Relaxed surfaces of La2PdRh (Amm2)

Miller indices refer to the conventional cell with roughly a = 4.5 Å, b = 4.0 Å, c = 11.1 Å. A slab's termination, or an adsorbate's site, needn't be the most stable one. Unless it was free, the lattice is the bulk crystal's, which may come from another functional.

A (001) slab with N added as an adsorbate (8 La, 1 N, 4 Pd and 4 Rh atoms), relaxed in RPBE with the first 8 atoms held:
17
Lattice="4.0597 4.4882 0 -4.0597 4.4882 0 0 0 24.3803" pbc="T T F"
La 0 0 6.562
La 0 4.488 6.562
Rh -2.03 2.244 7.203
Rh 2.03 2.244 7.203
Pd -2.03 4.488 9.029
Pd 2.03 4.488 9.029
La 0 2.244 9.675
La 0 6.732 9.675
La -2.019 4.455 12.202
La 2.019 4.455 12.202
Rh 0 6.687 12.53
Rh 0 2.223 12.598
Pd 0 8.667 14.478
Pd 0 4.577 14.556
La -1.841 2.191 15.451
La 1.841 2.191 15.451
N 0 1.154 16.029

A (001) slab with N added as an adsorbate (8 La, 1 N, 4 Pd and 4 Rh atoms), relaxed in RPBE with the first 8 atoms held:
17
Lattice="4.0597 4.4882 0 -4.0597 4.4882 0 0 0 24.3803" pbc="T T F"
La 0 0 6.562
La 0 4.488 6.562
Rh -2.03 2.244 7.203
Rh 2.03 2.244 7.203
Pd -2.03 4.488 9.029
Pd 2.03 4.488 9.029
La 0 2.244 9.675
La 0 6.732 9.675
La -2.03 4.491 12.177
La 2.03 4.486 12.322
Rh -0.001 2.244 12.623
Rh 0.001 6.733 12.623
Pd -3.79 4.489 14.612
Pd -0.27 4.489 14.612
N 2.03 4.487 14.81
La 2.03 2.325 15.357
La 2.03 6.653 15.351

A (001) slab with N added as an adsorbate (8 La, 1 N, 4 Pd and 4 Rh atoms), relaxed in RPBE with the first 8 atoms held:
17
Lattice="4.0597 4.4882 0 -4.0597 4.4882 0 0 0 24.3803" pbc="T T F"
La 0 0 6.562
La 0 4.488 6.562
Rh -2.03 2.244 7.203
Rh 2.03 2.244 7.203
Pd -2.03 4.488 9.029
Pd 2.03 4.488 9.029
La 0 2.244 9.675
La 0 6.732 9.675
La -2.042 4.488 12.161
La 1.978 4.488 12.33
Rh 0.018 2.271 12.626
Rh 0.018 6.705 12.626
Pd -3.747 4.488 14.626
Pd -0.639 4.488 14.724
N 2.278 4.488 14.785
La 1.73 2.423 15.382
La 1.73 6.553 15.382

A (001) slab (8 La, 4 Pd and 4 Rh atoms), relaxed in RPBE with the first 8 atoms held:
16
Lattice="4.0597 4.4882 0 -4.0597 4.4882 0 0 0 24.3803" pbc="T T F"
La 0 0 6.562
La 0 4.488 6.562
Rh -2.03 2.244 7.203
Rh 2.03 2.244 7.203
Pd -2.03 4.488 9.029
Pd 2.03 4.488 9.029
La 0 2.244 9.675
La 0 6.732 9.675
La -2.03 4.488 12.225
La 2.03 4.488 12.225
Rh 0 2.244 12.741
Rh 0 6.731 12.741
Pd 0 4.487 14.739
Pd 0 8.975 14.738
La -2.03 6.731 15.182
La 2.03 6.731 15.182
